Relaxed point defects in Ti4Ta2C5 (C2/m)

Each is one defect in a periodic cell, named by the atoms that it adds and removes. Nearby atoms may have rearranged, and its site needn't be the most stable one. Unless it was free, the lattice is the bulk crystal's, which may come from another functional.

One interstitial C atom (C31Ta12Ti24), relaxed in r2SCAN with the lattice free:
67
Lattice="-8.052 4.6555 -0.0122 0 -9.3111 0 -3.6031 0 10.0681" pbc="T T T"
Ti -1.834 -6.301 1.228
Ta -4.38 -4.659 1.167
Ti -7.212 -3.008 1.226
Ti -1.834 -3.018 1.228
Ta -7.074 -0.004 1.158
Ta -1.777 -0.004 1.237
Ti -7.212 3 1.226
Ti -4.48 -1.58 1.292
Ti -4.48 1.573 1.292
C -3.583 -6.217 2.508
C -8.94 -3.084 2.503
C -3.583 -3.101 2.508
C -6.278 -1.579 2.501
C -3.583 -0.004 2.508
C -6.278 1.572 2.501
C -8.94 3.076 2.503
Ti -2.685 -7.738 3.725
Ti -2.685 -1.58 3.725
Ti -5.332 -6.301 3.789
Ta -8.143 -4.659 3.847
Ta -2.786 -4.659 3.849
Ti -5.332 -3.018 3.789
Ti -8.006 -1.656 3.778
Ta -5.388 -0.004 3.78
Ti -8.006 1.648 3.778
C -4.487 -7.746 5.038
C -9.841 -4.659 5.038
C -4.478 -4.659 5.027
C -7.169 -3.093 5.022
C -9.851 -1.557 5.03
C -4.487 -1.573 5.038
C -7.173 -0.004 5.026
C -9.851 1.55 5.03
C -7.169 3.085 5.022
Ta -6.17 -4.659 6.215
Ti -9.018 -2.996 6.25
Ta -8.844 -0.004 6.2
Ta -3.487 -0.004 6.239
Ti -3.639 -6.322 6.261
Ti -3.639 -2.997 6.261
Ti -6.325 -1.654 6.259
Ti -6.325 1.647 6.259
Ti -9.018 2.988 6.25
C -5.384 -6.229 7.543
C -10.751 -3.091 7.536
C -5.384 -3.09 7.543
C -8.07 -1.572 7.537
C -8.07 1.564 7.537
C -10.751 3.084 7.536
Ti -4.444 -7.664 8.826
Ti -7.13 -6.322 8.824
Ti -7.13 -2.997 8.824
Ti -9.803 -1.668 8.823
Ti -4.444 -1.654 8.826
Ta -7.281 -0.004 8.846
Ti -9.803 1.66 8.823
Ta -9.977 -4.659 8.873
Ta -4.598 -4.659 8.87
C -6.282 -7.746 10.047
C -8.97 -3.106 10.043
C -6.282 -1.573 10.047
C -8.98 -0.004 10.035
C -8.97 3.098 10.043
C -11.648 4.652 10.047
C -6.29 -4.659 10.058
C -11.652 -1.57 10.051
C -11.652 1.563 10.051
